Relaxed crystal structures

ZnAl2SiAs4 (I-4), relaxed in HSE06:
{"group": "I-4", "cell": {"a": 5.624, "c": 11.272}, "sites": [["Al", "2a", 0, 0, 0], ["Zn", "2c", 0, 0.5, 0.25], ["Si", "2b", 0, 0, 0.5], ["Al", "2d", 0, 0.5, 0.75], ["As", "8g", 0.2588, 0.258, 0.1232]]}

BeZnGeSiAs4 (I-4), relaxed in HSE06:
{"group": "I-4", "cell": {"a": 5.507, "c": 10.915}, "sites": [["Be", "2a", 0, 0, 0], ["Zn", "2c", 0, 0.5, 0.25], ["Ge", "2b", 0, 0, 0.5], ["Si", "2d", 0, 0.5, 0.75], ["As", "8g", 0.2429, 0.2298, 0.1218]]}

BeGa2SiAs4 (I-4), relaxed in HSE06:
{"group": "I-4", "cell": {"a": 5.505, "c": 10.959}, "sites": [["Ga", "2a", 0, 0, 0], ["Be", "2c", 0, 0.5, 0.25], ["Si", "2b", 0, 0, 0.5], ["Ga", "2d", 0, 0.5, 0.75], ["As", "8g", 0.2424, 0.2727, 0.1298]]}

BeZnSi2As4 (C2), relaxed in HSE06:
{"group": "C2", "cell": {"a": 12.112, "b": 5.478, "c": 10.919, "beta": 116.88}, "sites": [["Be", "4c", 0.878, 0, 0.8165], ["Zn", "4c", 0.872, -0.0033, 0.3085], ["Si", "4c", 0.3729, -0.0017, 0.5638], ["Si", "4c", 0.3766, 0.0004, 0.061], ["As", "2a", 0, 0.2356, 0], ["As", "2b", 0, 0.2625, 0.5], ["As", "4c", 0.992, 0.75, 0.7541], ["As", "4c", 0.7583, 0.2294, 0.6304], ["As", "4c", 0.7421, 0.2692, 0.1206]]}

BeZnSi2As4 (Pc), relaxed in HSE06:
{"group": "Pn", "cell": {"a": 6.339, "b": 6.624, "c": 7.707, "beta": 89.98}, "sites": [["Be", "2a", 0, 0.8384, 0.625], ["Zn", "2a", 0.0019, 0.3381, 0.8766], ["Si", "2a", -0.0002, 0.8334, 0.1276], ["Si", "2a", -0.0008, 0.3241, 0.3755], ["As", "2a", 0.3582, 0.8379, 0.6309], ["As", "2a", 0.3893, 0.3349, 0.8841], ["As", "2a", 0.3745, 0.8451, 0.1217], ["As", "2a", 0.3737, 0.3125, 0.3682]]}
